Orthorhombic KRb3Cl4F4 from first principles

KRb3Cl4F4 was built from RbClF (I4/mmm; itself a constructed crystal) by replacing 25% of the Rb by K in an ordered pattern.

The geometry is from HSE06 (420 eV cutoff) under symmetry constraints. Values from r2SCAN, the machine-learned potential SevenNet-l3i5 and the hybrid HSE03 follow a separate relaxation.

Computing times, on virtual CPUs of a shared AMD EPYC server
Method | k-points | One run
HSE06 | 3×3×3 | 65 s on 2 CPUs
r2SCAN | 5×5×5 | 1.9 min on 1 CPU
HSE03 | 3×3×3 | 94 s on 2 CPUs
SevenNet-l3i5 | n/a | under 1 s on 1 CPU
One run is the wall time to compute the 12-atom cell from scratch, at fixed geometry with those k-points, plus any analysis of its bands, orbitals and charges, which differs between methods. Semilocal runs correct the energies, forces and stresses of HSE06 and HSE03 for a coarse k-mesh, and a single run's time leaves them out.

HSE03 is the screened hybrid HSE with about the range that was first printed for it, which is shorter than HSE06's. The HSE06 k-mesh is coarse, which can put its gap about 0.05 eV off.

Orthorhombic, Amm2 (No. 38), with a = 5.621 Å, b = 5.620 Å, c = 19.056 Å
F 2a (0, 0, 0.6879), 2b (1/2, 0, 0.1836), 2b (1/2, 0, 0.8176), 2a (0, 0, 0.3192)
Cl 2a (0, 0, 0.5523), 2b (1/2, 0, 0.0523), 2b (1/2, 0, 0.9453), 2a (0, 0, 0.4454)
K 2a (0, 0, 0.8238)
Rb 2b (1/2, 0, 0.3296), 2b (1/2, 0, 0.6712), 2a (0, 0, 0.1717)

Rb has 5 F at 2.78 to 2.83 Å; K has 5 F at 2.59 to 2.81 Å.

Band gap (eV): HSE06 gives 4.70, r2SCAN gives 3.30, HSE03 gives 4.41
Formation energy (eV/atom): HSE06 gives −1.855, r2SCAN gives −2.003, SevenNet-l3i5 gives −1.847
Volume per atom (Å³): HSE06 gives 25.08, r2SCAN gives 24.08, SevenNet-l3i5 gives 25.62, HSE03 gives 25.08
Bulk modulus (GPa): SevenNet-l3i5 gives 17, HSE03 gives 19
Harmonic-mean electron mass (m_e): r2SCAN gives 1.785, HSE03 gives 1.586
Shear modulus (GPa): SevenNet-l3i5 gives 7, HSE03 gives 7

In HSE06 the gap is indirect.

At 0 K, HSE06 finds no imaginary vibration at the zone centre. Its HSE06 energy of mixing from RbClF and KClF in the I4/mmm structure is +3 meV/atom.